Relaxed structures: Ba3Mg2As4

In Ba3Mg2As4, a fraction x of the Ba atoms was replaced by Sr. Every composition used one cell of 9 atoms with 3 of these sites, and the atoms and the lattice relaxed.

Ba3Mg2As4 (C2/m), relaxed in r2SCAN (VASP):
{"group": "C2/m", "cell": {"a": 17.203, "b": 4.578, "c": 7.341, "beta": 112.34}, "sites": [["As", "4i", 0.0132, 0.5, 0.6796], ["As", "4i", 0.2067, 0, 0.1807], ["Ba", "2a", 0, 0, 0], ["Ba", "4i", 0.1402, 0, 0.5642], ["Mg", "4i", 0.1768, 0.5, 0.9743]]}

Ba3Mg2As4 (C2/m), relaxed in PBEsol (VASP):
{"group": "C2/m", "cell": {"a": 16.971, "b": 4.537, "c": 7.24, "beta": 112.0}, "sites": [["As", "4i", 0.0111, 0.5, 0.68], ["As", "4i", 0.207, 0, 0.1861], ["Ba", "2a", 0, 0, 0], ["Ba", "4i", 0.1407, 0, 0.5677], ["Mg", "4i", 0.1754, 0.5, 0.9755]]}

Ba2SrMg2As4 (C2/m), relaxed in PBEsol (VASP):
{"group": "C2/m", "cell": {"a": 16.602, "b": 4.569, "c": 7.031, "beta": 110.89}, "sites": [["As", "4i", 0.0096, 0.5, 0.6854], ["As", "4i", 0.2031, 0, 0.1826], ["Ba", "4i", 0.1404, 0, 0.5728], ["Mg", "4i", 0.1734, 0.5, 0.9786], ["Sr", "2a", 0, 0, 0]]}

BaSr2Mg2As4 (C2/m), relaxed in PBEsol (VASP):
{"group": "C2/m", "cell": {"a": 16.565, "b": 4.382, "c": 7.254, "beta": 112.83}, "sites": [["As", "4i", 0.0081, 0.5, 0.6779], ["As", "4i", 0.2124, 0, 0.206], ["Ba", "2a", 0, 0, 0], ["Mg", "4i", 0.1765, 0.5, 0.9765], ["Sr", "4i", 0.1403, 0, 0.5595]]}

Sr3Mg2As4 (C2/m), relaxed in PBEsol (VASP):
{"group": "C2/m", "cell": {"a": 16.197, "b": 4.405, "c": 7.036, "beta": 111.66}, "sites": [["As", "4i", 0.0067, 0.5, 0.6836], ["As", "4i", 0.2084, 0, 0.2037], ["Mg", "4i", 0.1746, 0.5, 0.9795], ["Sr", "2a", 0, 0, 0], ["Sr", "4i", 0.14, 0, 0.5647]]}
